Tetragonal CuAgCoBr4 from first principles

CuAgCoBr4 was built from Cu2CoBr4 (I-42m; itself a constructed crystal) by replacing 50% of the Cu by Ag in an ordered pattern.

How was it computed?
The DFT code relaxed the cell in HSE06, with the DFT code's soft PAW datasets, plane waves to 420 eV, Gaussian smearing of 0.02 eV, and energies, forces and stresses corrected to twice the k-points along each axis by r2SCAN's change. A copy was also relaxed with r2SCAN.

Computing times, on virtual CPUs of a shared AMD EPYC server
Method | k-points | One run
HSE06 | 4×4×4 | 2.9 min on 2 CPUs
r2SCAN | 7×7×7 | 3.4 min on 1 CPU
r2SCAN (second run) | 7×7×7 | 1.9 min on 1 CPU
r2SCANh | 3×3×3 | 1.9 min on 2 CPUs
PBEsol+DMFT (w2dynamics) | 6×6×6 | not given
One run is the wall time to compute the 7-atom cell from scratch, at fixed geometry with those k-points, plus any analysis of its bands, orbitals and charges, which differs between methods. Semilocal runs correct the energies, forces and stresses of HSE06 and r2SCANh for a coarse k-mesh, and a single run's time leaves them out. DMFT's k-points and times are for primitive cells, which can have fewer atoms, and one run covers its bands and all the iterations of its loop.

The formation energy's elemental references include the Br2 molecule. Bulk CuAgCoBr4 was computed with parallel spins. At its relaxed geometry under PBEsol, the lower of two antiparallel starts ends within 15 meV per magnetic atom, so the true order is left open.

Where are the atoms?
The crystal is tetragonal (I-4). Its primitive cell in fractional coordinates:
a, b, c = 7.018, 7.018, 7.018 Å; α, β, γ = 128.45°, 128.45°, 75.9°
Co 0 0 0
Ag 0.25 0.75 0.5
Cu 0.75 0.25 0.5
Br 0.8667 0.3381 0.9664
Br 0.6619 0.6283 0.5286
Br 0.3717 0.9003 0.0336
Br 0.0997 0.1333 0.4714

What does the calculation predict?
Property | Method and value
Band gap (eV) | HSE06 gives 3.09, r2SCAN gives 1.24
Formation energy (eV/atom) | HSE06 gives −0.778, r2SCAN gives −0.609
Spin moment per atom (μB) | HSE06 gives 0.43, r2SCAN gives 0.43
Volume per atom (Å³) | HSE06 gives 29.45, r2SCAN gives 27.75

PBEsol in a DFT program disagrees on the formation energy, giving −0.372 eV/atom. The machine-learned potential SevenNet-0 disagrees on the formation energy, giving −0.413 eV/atom. Dynamical mean-field theory (PBEsol+DMFT in w2dynamics; U = 8.1 eV and J = 0.88 eV on Co d; a static U of 3 eV on Br p) describes the paramagnet at 600 K. Such results depend on U and J, and a gap is typically 0.6 eV off. The paramagnet is an insulator, whose states are 2% Co d just below the gap and 4% just above. It has a gap of about 2.3 eV and unscreened d moments of up to 2.9 μB.

What is known of its stability?
At 0 K, HSE06 finds no imaginary vibration at the zone centre.